Relaxed point defects in InGa3O3N2 (P63/mmc)

Each is one defect in a periodic cell, named by the atoms that it adds and removes. Nearby atoms may have rearranged, and its site needn't be the most stable one. Unless it was free, the lattice is the bulk crystal's, which may come from another functional.

Ga in place of one O atom (Ga43In14N28O41, charge +1), loosely relaxed in r2SCAN:
126
Lattice="-6.5707 -5.6904 0 -8.2133 2.8452 0 -1.6427 2.8452 -22.2127" pbc="T T T"
In -13.149 -0.01 -22.171
O -8.189 -1.032 -21.39
O -6.546 1.907 -21.257
O -9.88 1.952 -21.278
O -11.496 -0.969 -21.155
O -3.284 1.909 -21.191
O -13.161 1.909 -21.133
O -8.224 4.688 -21.131
Ga -8.191 -1.171 -19.56
Ga -6.456 1.94 -19.376
Ga -9.977 1.961 -19.401
Ga -11.428 -0.921 -19.161
Ga -3.27 1.897 -19.227
N -9.722 0.019 -19.128
Ga -13.189 1.895 -19.118
Ga -8.175 4.657 -19.135
N -6.711 -0.001 -18.965
N -8.182 -2.895 -18.779
N -8.218 2.644 -18.755
N -13.116 -0.029 -18.724
N -4.903 2.85 -18.73
N -11.531 2.864 -18.748
Ga -8.238 0.697 -17.919
O -11.336 -0.868 -16.762
O -4.927 -0.898 -16.77
O -14.718 -1.045 -16.749
Ga -13.086 0.005 -16.665
Ga -4.909 2.846 -16.66
Ga -8.024 -2.673 -16.645
O -6.558 1.803 -16.59
O -9.934 2.025 -16.556
O -3.19 2.009 -16.631
Ga -11.533 2.96 -16.645
Ga -8.184 2.831 -16.435
Ga -6.736 -0.477 -16.31
Ga -9.791 0.102 -16.263
N -13.125 0.006 -14.613
N -4.938 2.868 -14.591
N -8.2 -2.834 -14.506
N -3.331 0.024 -14.549
N -8.215 2.855 -14.468
N -6.6 -0.056 -14.414
N -9.853 -0.002 -14.376
Ga -14.771 -0.92 -14.058
Ga -6.551 1.882 -14.103
Ga -3.286 1.925 -14.119
Ga -11.535 -0.966 -14.03
Ga -4.903 -0.96 -14.026
Ga -9.893 1.967 -14.029
Ga -8.223 -0.996 -13.914
O -4.926 -0.969 -12.109
O -14.772 -0.924 -12.126
O -11.525 -0.946 -12.113
O -9.877 1.905 -12.109
O -6.557 1.886 -12.145
O -3.297 1.91 -12.143
O -8.232 -0.953 -12.039
In -8.206 2.848 -11.079
In -8.228 -2.861 -11.008
In -13.151 -0.002 -10.994
In -9.88 0.006 -10.999
In -6.566 0.007 -11.016
In -3.296 0.015 -11.04
In -4.932 2.839 -11.038
O -13.153 -1.911 -9.987
O -9.877 -1.9 -9.971
O -6.58 -1.895 -9.972
O -4.929 0.947 -9.977
O -1.637 0.937 -9.993
O -11.509 0.96 -9.973
O -8.218 0.968 -9.993
Ga -13.151 -1.902 -8.024
Ga -9.865 -1.9 -7.997
Ga -6.582 -1.897 -8.009
Ga -11.506 0.948 -8.008
Ga -4.935 0.948 -8.004
Ga -1.647 0.941 -8.033
Ga -8.22 0.954 -8.039
N -8.216 -2.855 -7.605
N -11.512 -2.843 -7.6
N -13.148 -0.001 -7.602
N -9.855 0.01 -7.604
N -6.585 0.004 -7.601
N -3.286 0.003 -7.598
N -8.22 2.844 -7.592
Ga -11.502 -2.845 -5.558
Ga -8.221 -2.845 -5.555
Ga -4.936 -2.848 -5.556
O -13.147 -1.895 -5.552
O -9.858 -1.896 -5.609
O -6.576 -1.897 -5.564
Ga -9.859 -0.003 -5.561
Ga -6.573 0.001 -5.557
Ga -3.291 0 -5.559
O -11.505 0.945 -5.559
O -4.933 0.946 -5.585
Ga -8.216 2.848 -5.56
O -8.217 0.95 -5.52
O -1.646 0.95 -5.534
N -11.492 -2.849 -3.538
N -8.228 -2.833 -3.516
N -4.937 -2.85 -3.509
N -9.869 -0.013 -3.522
N -6.564 -0.003 -3.514
N -3.296 0 -3.522
N -8.215 2.848 -3.508
Ga -8.223 -4.739 -3.116
Ga -13.133 -1.91 -3.101
Ga -9.872 -1.902 -3.061
Ga -6.581 -1.901 -3.092
Ga -3.293 -1.9 -3.115
Ga -8.223 0.938 -3.133
Ga -4.932 0.952 -3.081
O -8.228 -4.743 -1.158
O -8.229 0.917 -1.167
O -13.089 -1.94 -1.139
O -9.891 -1.909 -1.105
O -6.577 -1.902 -1.128
O -3.282 -1.889 -1.149
O -4.927 0.975 -1.125
In -8.203 2.78 -0.176
In -4.901 -2.861 -0.132
In -8.241 -2.849 -0.073
In -9.897 0.007 -0.08
In -6.562 0.009 -0.116
In -3.27 0.02 -0.097

Ga in place of one O atom (Ga43In14N28O41, charge +3), loosely relaxed in r2SCAN:
126
Lattice="-6.5707 -5.6904 0 -8.2133 2.8452 0 -1.6427 2.8452 -22.2127" pbc="T T T"
In -13.13 0.008 -22.183
In -11.488 2.814 -22.186
In -8.197 2.841 -22.193
In -4.92 2.853 -22.195
O -11.457 -0.937 -21.082
O -13.182 1.909 -21.111
O -9.845 1.863 -21.08
O -6.565 1.878 -21.104
O -3.263 1.901 -21.111
O -8.234 4.767 -21.124
Ga -9.646 -0.115 -20.864
Ga -8.201 4.748 -19.154
Ga -13.128 1.897 -19.144
Ga -6.565 1.89 -19.139
Ga -3.284 1.898 -19.147
Ga -11.56 -0.993 -19.006
N -9.817 -0.021 -19.004
Ga -9.842 1.98 -19.016
Ga -8.153 -0.982 -18.755
N -8.203 -2.875 -18.674
N -13.157 0.009 -18.674
N -6.543 0.001 -18.669
N -4.927 2.812 -18.672
N -11.509 2.857 -18.681
N -8.18 2.866 -18.676
O -11.393 -0.898 -16.798
O -8.276 -0.912 -16.753
O -9.84 1.788 -16.798
Ga -8.202 -2.886 -16.565
O -14.769 -0.957 -16.605
O -4.919 -0.951 -16.625
Ga -13.124 0.002 -16.61
Ga -6.532 0.022 -16.569
O -6.549 1.902 -16.623
O -3.266 1.879 -16.621
Ga -11.487 2.825 -16.616
Ga -8.195 2.831 -16.611
Ga -4.898 2.844 -16.613
Ga -9.856 0.006 -16.291
N -8.193 -2.826 -14.568
N -13.093 -0.025 -14.592
N -6.563 -0.018 -14.576
N -11.458 2.826 -14.592
N -8.223 2.821 -14.591
N -4.911 2.863 -14.593
N -9.836 -0.006 -14.417
Ga -14.754 -0.959 -14.139
Ga -4.895 -0.963 -14.123
Ga -6.557 1.899 -14.131
Ga -3.271 1.892 -14.13
Ga -11.502 -0.971 -14.018
Ga -8.164 -0.962 -14.02
Ga -9.837 1.926 -14.016
O -14.754 -0.964 -12.193
O -4.912 -0.961 -12.181
O -6.556 1.891 -12.185
O -3.286 1.88 -12.188
O -11.486 -0.959 -12.123
O -8.195 -0.943 -12.127
O -9.842 1.899 -12.121
In -8.197 -2.868 -11.131
In -13.128 -0.009 -11.071
In -6.545 0.005 -11.075
In -3.291 -0.011 -11.069
In -8.18 2.841 -11.073
In -4.924 2.824 -11.073
In -9.844 0.008 -11.029
O -9.838 -1.921 -10.052
O -6.563 -1.908 -10.054
O -1.63 0.947 -10.054
O -13.129 -1.905 -10.005
O -11.498 0.946 -9.994
O -8.188 0.948 -10.003
O -4.917 0.941 -10.004
Ga -9.868 -1.903 -8.137
Ga -6.551 -1.893 -8.138
Ga -1.633 0.924 -8.138
Ga -13.143 -1.898 -8.045
Ga -11.496 0.94 -8.022
Ga -8.211 0.933 -8.042
Ga -4.916 0.945 -8.032
N -8.206 -2.85 -7.717
N -11.476 -2.831 -7.618
N -13.165 0.01 -7.618
N -9.849 -0.041 -7.627
N -6.562 -0.029 -7.622
N -3.249 0.013 -7.623
N -8.228 2.85 -7.621
Ga -8.203 -2.85 -5.809
O -11.488 0.942 -5.654
Ga -11.493 -2.86 -5.587
Ga -4.91 -2.864 -5.597
O -13.128 -1.907 -5.613
Ga -9.844 0 -5.595
Ga -6.575 0.01 -5.599
Ga -3.296 -0.005 -5.6
O -4.928 0.946 -5.642
O -8.215 0.951 -5.627
Ga -8.195 2.842 -5.598
O -9.782 -1.944 -5.415
O -6.624 -1.94 -5.423
O -1.637 1.017 -5.422
N -6.552 0.04 -3.561
N -3.332 -0.03 -3.561
N -11.526 -2.857 -3.529
N -4.874 -2.872 -3.549
N -9.851 0.035 -3.549
N -8.183 2.81 -3.542
Ga -6.477 -1.851 -3.262
Ga -1.653 0.842 -3.259
N -8.198 -2.852 -3.232
Ga -9.921 -1.858 -3.22
Ga -13.152 -1.908 -3.083
Ga -3.273 -1.901 -3.053
Ga -8.2 0.926 -3.078
Ga -4.926 0.954 -3.052
O -8.228 -4.985 -1.207
O -6.361 -1.76 -1.206
In -8.147 -2.88 -1.122
O -3.247 -1.895 -1.084
O -9.98 -1.837 -1.14
O -8.197 0.875 -1.091
O -4.906 0.979 -1.065
O -13.208 -1.87 -1.048
In -4.892 -2.804 -0.066
In -8.234 2.77 -0.083

Ga in place of one O atom (Ga43In14N28O41, charge +5), relaxed in r2SCAN:
126
Lattice="-6.5707 -5.6904 0 -8.2133 2.8452 0 -1.6427 2.8452 -22.2127" pbc="T T T"
In -13.14 -0.028 -22.169
In -11.422 2.808 -22.179
In -4.946 2.752 -22.171
O -8.201 -0.712 -21.839
O -9.588 1.665 -21.529
O -6.815 1.699 -21.426
O -11.481 -1.006 -21.256
O -13.145 1.918 -21.229
O -3.218 1.867 -21.081
O -8.268 4.754 -21.108
Ga -8.229 0.607 -20.542
Ga -11.44 -0.898 -19.326
Ga -13.228 1.915 -19.315
N -9.699 0.039 -19.2
N -6.74 0.032 -19.153
Ga -3.274 1.888 -19.174
Ga -8.182 4.739 -19.189
Ga -9.927 1.923 -18.857
Ga -6.52 1.939 -18.924
N -13.109 0.017 -18.779
Ga -8.223 -1.06 -18.673
N -11.584 2.843 -18.719
N -8.228 2.846 -18.723
N -4.889 2.899 -18.744
N -8.194 -2.924 -18.607
O -11.371 -0.858 -16.83
O -5.095 -0.897 -16.809
O -9.894 1.809 -16.817
O -6.544 1.819 -16.831
O -8.234 -0.853 -16.733
Ga -13.109 0.027 -16.733
Ga -11.61 2.836 -16.653
Ga -4.894 2.908 -16.663
Ga -8.193 -2.939 -16.573
O -14.725 -0.981 -16.628
O -3.308 1.882 -16.614
Ga -8.205 2.824 -16.623
Ga -9.864 0.022 -16.277
Ga -6.593 0.025 -16.308
N -13.108 0.02 -14.66
N -8.21 -2.826 -14.597
N -3.296 -0.026 -14.64
N -8.223 2.809 -14.63
N -4.968 2.874 -14.642
N -9.848 0.003 -14.408
N -6.578 0.007 -14.43
Ga -14.752 -0.945 -14.172
Ga -3.312 1.899 -14.168
Ga -11.538 -0.951 -14.058
Ga -4.898 -0.97 -14.063
Ga -8.208 -0.975 -13.983
Ga -9.866 1.942 -14.042
Ga -6.574 1.938 -14.046
O -14.775 -0.957 -12.228
O -11.506 -0.95 -12.16
O -4.92 -0.933 -12.162
O -9.86 1.93 -12.152
O -6.571 1.918 -12.151
O -3.308 1.9 -12.221
O -8.213 -0.933 -12.113
In -8.223 -2.858 -11.139
In -11.492 -2.847 -11.076
In -13.141 0 -11.115
In -9.853 0.025 -11.071
In -6.567 0.038 -11.05
In -3.305 0.025 -11.082
In -8.217 2.854 -11.076
O -9.864 -1.886 -10.051
O -6.574 -1.893 -10.115
O -1.648 0.961 -10.052
O -13.144 -1.894 -10.046
O -11.494 0.97 -10.047
O -8.219 0.969 -9.971
O -4.922 0.965 -9.969
Ga -6.58 -1.849 -8.237
Ga -13.14 -1.908 -8.136
Ga -9.897 -1.853 -8.137
Ga -1.632 0.937 -8.135
Ga -11.472 0.989 -8.133
Ga -8.222 0.965 -7.979
Ga -4.921 0.961 -7.974
N -8.208 -2.813 -7.8
N -13.16 0.035 -7.806
N -11.499 -2.789 -7.579
N -9.894 0.008 -7.579
N -6.574 -0.04 -7.594
N -3.239 0.008 -7.579
N -8.203 2.903 -7.584
Ga -8.187 -2.83 -5.918
Ga -4.942 -2.823 -5.925
O -8.214 0.984 -5.652
O -4.946 0.972 -5.664
Ga -11.468 -2.802 -5.552
Ga -9.873 0.014 -5.55
Ga -6.579 0.026 -5.56
Ga -3.29 0.023 -5.549
Ga -8.201 2.911 -5.55
O -9.707 -1.932 -5.422
O -13.124 -1.74 -5.416
O -11.632 0.908 -5.424
O -1.638 1.095 -5.423
O -6.565 -2.025 -5.326
N -11.482 -2.841 -3.57
N -9.858 0.037 -3.561
N -3.294 0.03 -3.566
N -8.208 2.84 -3.555
N -6.564 0.021 -3.513
Ga -6.557 -1.899 -3.297
Ga -8.207 -4.774 -3.105
Ga -13.136 -1.941 -3.1
Ga -9.884 -1.848 -3.107
Ga -3.254 -1.842 -3.073
Ga -8.23 0.962 -3.087
Ga -4.906 0.975 -3.077
N -8.172 -2.8 -2.875
N -4.954 -2.812 -2.842
O -13.103 -2.217 -1.163
O -1.718 0.681 -1.161
O -10.084 -1.794 -1.147
O -3.05 -1.832 -1.105
O -8.233 0.931 -1.143
O -4.862 0.923 -1.136
In -8.377 -2.947 -0.659
In -4.737 -2.98 -0.619
In -6.551 0.179 -0.164
In -0.035 0.004 -0.075

Ga in place of one O atom (Ga43In14N28O41, charge -1), loosely relaxed in r2SCAN:
126
Lattice="-6.5707 -5.6904 0 -8.2133 2.8452 0 -1.6427 2.8452 -22.2127" pbc="T T T"
O -11.529 -0.957 -21.214
O -8.212 -0.952 -21.24
O -13.113 1.872 -21.225
O -9.845 1.925 -21.224
O -6.557 1.929 -21.216
O -3.314 1.889 -21.223
O -8.192 4.719 -21.215
Ga -8.211 -0.946 -19.315
Ga -13.126 1.887 -19.25
Ga -11.529 -0.928 -19.239
Ga -9.849 1.907 -19.249
Ga -6.535 1.915 -19.241
Ga -3.299 1.888 -19.249
Ga -8.214 4.703 -19.238
N -8.215 -2.89 -18.912
N -9.89 0.015 -18.92
N -6.535 0.018 -18.933
N -13.191 0.002 -18.767
N -11.493 2.838 -18.793
N -8.194 2.798 -18.769
N -4.901 2.88 -18.765
Ga -8.21 -3.095 -16.701
O -11.678 -0.858 -16.659
O -4.856 -0.94 -16.675
Ga -13.317 0.029 -16.658
Ga -10.091 0.082 -16.677
Ga -6.38 0.127 -16.7
O -3.324 1.812 -16.67
O -9.901 1.939 -16.664
O -6.409 1.979 -16.657
Ga -8.162 2.685 -16.66
Ga -11.498 2.831 -16.653
Ga -4.827 2.965 -16.661
O -8.229 4.552 -16.666
Ga -8.222 -0.954 -16.62
N -13.192 0.007 -14.558
N -8.196 2.803 -14.555
N -4.9 2.881 -14.561
N -3.283 -0.002 -14.532
N -8.215 -2.877 -14.417
N -9.889 0.018 -14.389
N -6.541 0.016 -14.382
Ga -14.791 -0.98 -14.091
Ga -4.92 -0.953 -14.071
Ga -11.529 -0.925 -14.088
Ga -9.85 1.909 -14.074
Ga -6.536 1.912 -14.092
Ga -3.293 1.899 -14.077
Ga -8.21 -0.941 -13.985
O -14.766 -0.965 -12.11
O -11.533 -0.953 -12.109
O -8.213 -0.95 -12.069
O -4.899 -0.97 -12.098
O -9.847 1.931 -12.1
O -6.557 1.932 -12.11
O -3.313 1.892 -12.103
In -8.212 -2.861 -11.073
In -9.871 0.012 -11.084
In -6.553 0.011 -11.086
In -11.5 -2.837 -11.039
In -13.146 -0.004 -11.035
In -3.283 0.003 -11.046
In -8.204 2.848 -11.042
O -13.141 -1.896 -9.956
O -9.852 -1.888 -9.988
O -6.576 -1.891 -9.985
O -11.49 0.947 -9.973
O -8.208 0.942 -9.991
O -4.932 0.946 -9.975
O -1.643 0.956 -9.972
Ga -13.142 -1.897 -8.018
Ga -9.852 -1.895 -8.045
Ga -6.572 -1.895 -8.042
Ga -11.496 0.946 -8.032
Ga -8.211 0.946 -8.048
Ga -4.929 0.948 -8.034
Ga -1.643 0.949 -8.031
N -11.492 -2.842 -7.592
N -8.211 -2.841 -7.594
N -13.14 0.006 -7.593
N -9.85 0.002 -7.593
N -6.569 0.003 -7.592
N -3.285 0.002 -7.593
N -8.214 2.843 -7.593
Ga -11.495 -2.841 -5.556
Ga -8.209 -2.845 -5.555
Ga -4.927 -2.841 -5.553
O -13.139 -1.893 -5.564
O -6.569 -1.896 -5.555
Ga -9.85 0.002 -5.557
Ga -6.569 -0.001 -5.556
Ga -3.28 0.001 -5.556
O -11.495 0.948 -5.557
O -1.638 0.951 -5.56
Ga -8.21 2.847 -5.555
O -9.851 -1.895 -5.55
O -4.925 0.95 -5.548
O -8.209 0.951 -5.548
N -11.498 -2.839 -3.518
N -8.209 -2.846 -3.516
N -4.927 -2.844 -3.517
N -9.854 0.003 -3.518
N -6.57 -0.004 -3.517
N -3.278 0.001 -3.518
N -8.209 2.851 -3.517
Ga -8.21 -4.741 -3.067
Ga -13.141 -1.895 -3.065
Ga -9.852 -1.897 -3.081
Ga -6.57 -1.902 -3.065
Ga -3.286 -1.9 -3.078
Ga -4.928 0.946 -3.097
Ga -8.212 0.951 -3.082
O -4.926 0.947 -1.157
O -8.206 -4.737 -1.123
O -13.147 -1.895 -1.122
O -9.846 -1.901 -1.138
O -6.564 -1.908 -1.12
O -3.29 -1.904 -1.136
O -8.213 0.955 -1.139
In -11.5 -2.853 -0.077
In -9.852 -0.001 -0.066
In -6.562 -0.001 -0.076
In -3.286 0.006 -0.078
In -8.225 -2.839 -0.029
In -4.911 -2.839 -0.023
In -8.212 2.828 -0.032

Ga in place of one O atom (Ga43In14N28O41, charge -3), loosely relaxed in r2SCAN:
126
Lattice="-6.5707 -5.6904 0 -8.2133 2.8452 0 -1.6427 2.8452 -22.2127" pbc="T T T"
In -13.197 -0.006 -22.178
In -11.491 2.849 -22.193
In -8.182 2.812 -22.181
In -4.912 2.895 -22.182
O -11.652 -0.953 -21.073
O -12.956 1.823 -21.06
O -3.422 1.801 -21.069
O -6.498 2.049 -21.065
O -9.865 2.073 -21.068
O -8.171 4.636 -21.084
Ga -8.211 -0.905 -21.009
Ga -11.508 -0.924 -19.166
Ga -13.122 1.904 -19.156
Ga -9.85 1.904 -19.159
Ga -6.536 1.902 -19.163
Ga -3.278 1.894 -19.158
Ga -8.221 4.722 -19.169
Ga -8.2 -0.945 -18.787
N -13.168 0.001 -18.62
N -11.488 2.848 -18.606
N -8.191 2.824 -18.617
N -4.903 2.87 -18.618
N -8.209 -2.953 -18.504
N -9.95 0.058 -18.505
N -6.461 0.056 -18.503
Ga -8.214 -2.894 -16.551
O -8.206 -0.944 -16.636
Ga -13.139 -0.008 -16.622
Ga -9.897 0.029 -16.553
Ga -11.49 2.843 -16.621
Ga -8.199 2.848 -16.619
Ga -4.926 2.85 -16.621
O -11.527 -0.966 -16.451
Ga -6.512 0.026 -16.549
O -6.563 1.933 -16.454
O -14.752 -0.964 -16.45
O -4.886 -0.979 -16.449
O -9.84 1.938 -16.449
O -3.32 1.88 -16.447
N -8.208 -2.831 -14.521
N -13.133 -0.001 -14.482
N -9.84 -0.008 -14.522
N -6.573 -0.006 -14.522
N -3.277 -0.003 -14.489
N -8.208 2.844 -14.484
N -4.921 2.842 -14.486
Ga -11.497 -0.956 -14.131
Ga -4.912 -0.954 -14.132
Ga -14.768 -0.949 -14.137
Ga -8.205 -0.944 -14.091
Ga -9.845 1.906 -14.13
Ga -6.564 1.909 -14.131
Ga -3.286 1.893 -14.134
O -14.792 -0.944 -12.155
O -11.481 -0.946 -12.147
O -8.209 -0.944 -12.144
O -4.938 -0.937 -12.148
O -9.858 1.881 -12.147
O -6.565 1.883 -12.148
O -3.272 1.899 -12.15
In -8.21 -2.849 -11.095
In -13.141 0 -11.128
In -9.857 0 -11.077
In -6.566 0.003 -11.075
In -3.285 -0.002 -11.109
In -8.211 2.842 -11.125
In -4.923 2.843 -11.111
O -13.143 -1.896 -10.049
O -9.85 -1.903 -10.033
O -6.569 -1.904 -10.035
O -11.513 0.947 -10.036
O -1.637 0.939 -10.039
O -8.213 0.955 -10.031
O -4.919 0.953 -10.029
Ga -13.148 -1.896 -8.093
Ga -9.857 -1.898 -8.075
Ga -6.578 -1.901 -8.082
Ga -11.509 0.942 -8.076
Ga -8.224 0.948 -8.069
Ga -4.932 0.95 -8.061
Ga -1.646 0.942 -8.087
N -8.213 -2.852 -7.669
N -11.503 -2.832 -7.683
N -13.153 -0.003 -7.668
N -9.864 -0.001 -7.687
N -6.581 -0.005 -7.685
N -3.281 -0.005 -7.681
N -8.215 2.852 -7.669
O -4.934 0.951 -5.759
O -13.14 -1.905 -5.662
O -9.848 -1.886 -5.694
O -6.571 -1.889 -5.657
O -11.5 0.933 -5.697
O -8.233 0.948 -5.711
O -1.657 0.946 -5.654
Ga -4.931 -2.852 -5.608
Ga -11.487 -2.849 -5.624
Ga -8.215 -2.844 -5.61
Ga -9.861 0 -5.607
Ga -6.577 0.018 -5.622
Ga -3.306 -0.011 -5.624
Ga -8.221 2.842 -5.613
N -11.464 -2.871 -3.647
N -4.927 -2.851 -3.603
N -8.221 -2.837 -3.605
N -9.861 0.004 -3.596
N -3.339 -0.021 -3.647
N -6.573 0.052 -3.648
N -8.227 2.838 -3.615
Ga -8.261 -4.764 -3.163
Ga -13.118 -1.931 -3.153
Ga -6.573 -1.853 -3.152
Ga -9.867 -1.897 -3.099
Ga -3.294 -1.897 -3.094
Ga -8.218 0.948 -3.088
Ga -4.936 0.948 -3.05
O -8.417 -4.867 -1.317
O -12.974 -2.061 -1.31
O -6.58 -1.652 -1.31
O -9.896 -1.866 -1.171
O -3.247 -1.891 -1.167
O -8.233 0.916 -1.165
O -4.924 0.947 -1.144
In -8.268 -2.812 -0.198
In -4.869 -2.82 -0.169
In -8.23 2.796 -0.172

Ga in place of one O atom (Ga43In14N28O41, charge +2, atomic moments summing to 0.7 μB), loosely relaxed in r2SCAN:
126
Lattice="-6.5707 -5.6904 0 -8.2133 2.8452 0 -1.6427 2.8452 -22.2127" pbc="T T T"
In -8.212 -2.815 -22.173
In -13.125 0.008 -22.205
In -6.596 -0.029 -22.19
In -8.2 2.845 -22.206
In -4.931 2.833 -22.209
O -13.127 1.895 -21.094
O -6.575 1.878 -21.09
O -3.293 1.906 -21.092
O -8.19 4.732 -21.105
O -11.564 -0.989 -21.03
O -9.862 1.987 -21.027
Ga -9.783 -0.032 -20.939
Ga -13.122 1.891 -19.151
Ga -3.292 1.891 -19.151
Ga -8.194 4.742 -19.162
N -9.824 -0.016 -19.058
Ga -6.564 1.887 -19.148
Ga -11.57 -1.002 -19.013
Ga -9.839 1.996 -19.016
Ga -8.159 -0.987 -18.836
N -8.204 -2.888 -18.656
N -6.541 -0.003 -18.657
N -13.162 0.01 -18.639
N -4.929 2.804 -18.641
N -11.513 2.858 -18.641
N -8.169 2.866 -18.64
O -11.39 -0.901 -16.784
O -8.289 -0.911 -16.774
O -9.841 1.777 -16.782
Ga -8.205 -2.878 -16.581
O -14.773 -0.959 -16.554
O -4.926 -0.952 -16.576
Ga -13.125 0 -16.607
Ga -6.548 0.01 -16.585
O -6.55 1.892 -16.572
O -3.266 1.878 -16.566
Ga -11.49 2.821 -16.61
Ga -8.196 2.827 -16.608
Ga -4.901 2.839 -16.61
Ga -9.852 -0.003 -16.287
N -8.195 -2.82 -14.564
N -13.091 -0.03 -14.581
N -6.574 -0.026 -14.573
N -11.459 2.82 -14.58
N -8.231 2.816 -14.58
N -4.916 2.862 -14.581
N -9.838 -0.011 -14.41
Ga -14.759 -0.96 -14.152
Ga -4.902 -0.965 -14.135
Ga -6.563 1.891 -14.141
Ga -3.271 1.892 -14.143
Ga -11.503 -0.976 -14.016
Ga -8.167 -0.964 -14.016
Ga -9.842 1.921 -14.016
O -14.756 -0.964 -12.195
O -4.913 -0.959 -12.183
O -6.556 1.889 -12.186
O -3.282 1.881 -12.192
O -11.483 -0.958 -12.12
O -8.196 -0.943 -12.123
O -9.842 1.893 -12.119
In -8.197 -2.868 -11.138
In -13.129 -0.007 -11.079
In -6.546 0.004 -11.08
In -3.288 -0.008 -11.079
In -8.181 2.84 -11.08
In -4.921 2.823 -11.082
In -9.842 0.003 -11.025
O -9.835 -1.926 -10.053
O -6.562 -1.91 -10.057
O -1.628 0.95 -10.057
O -13.126 -1.905 -10.012
O -11.498 0.947 -10.003
O -8.186 0.949 -10.007
O -4.915 0.941 -10.012
Ga -9.857 -1.904 -8.134
Ga -6.548 -1.893 -8.137
Ga -1.63 0.93 -8.137
Ga -13.135 -1.897 -8.042
Ga -11.489 0.941 -8.025
Ga -8.206 0.934 -8.037
Ga -4.91 0.943 -8.035
N -8.198 -2.849 -7.706
N -11.466 -2.834 -7.63
N -13.159 0.013 -7.63
N -9.845 -0.042 -7.64
N -6.555 -0.029 -7.634
N -3.243 0.013 -7.633
N -8.224 2.854 -7.632
Ga -8.194 -2.849 -5.779
O -13.119 -1.909 -5.657
O -11.478 0.941 -5.684
O -8.21 0.95 -5.675
O -4.923 0.941 -5.666
Ga -11.483 -2.861 -5.592
Ga -4.9 -2.865 -5.601
Ga -9.837 0.005 -5.588
Ga -6.572 0.01 -5.598
Ga -3.291 -0.009 -5.599
Ga -8.19 2.844 -5.6
O -9.777 -1.93 -5.433
O -6.609 -1.933 -5.441
O -1.638 1.01 -5.441
N -11.514 -2.862 -3.562
N -4.864 -2.881 -3.577
N -9.843 0.049 -3.55
N -6.555 0.048 -3.571
N -3.333 -0.041 -3.571
N -8.172 2.811 -3.575
N -8.188 -2.855 -3.255
Ga -9.922 -1.849 -3.207
Ga -6.454 -1.845 -3.245
Ga -1.647 0.822 -3.24
Ga -13.138 -1.916 -3.072
Ga -4.922 0.954 -3.051
Ga -3.28 -1.909 -3.021
Ga -8.194 0.945 -3.04
O -9.999 -1.806 -1.176
O -6.316 -1.742 -1.232
O -1.656 0.654 -1.232
In -8.135 -2.888 -1.132
O -13.148 -1.909 -1.11
O -3.297 -1.923 -1.067
O -8.188 0.94 -1.075
O -4.896 0.974 -1.087
In -9.846 0.002 0.002
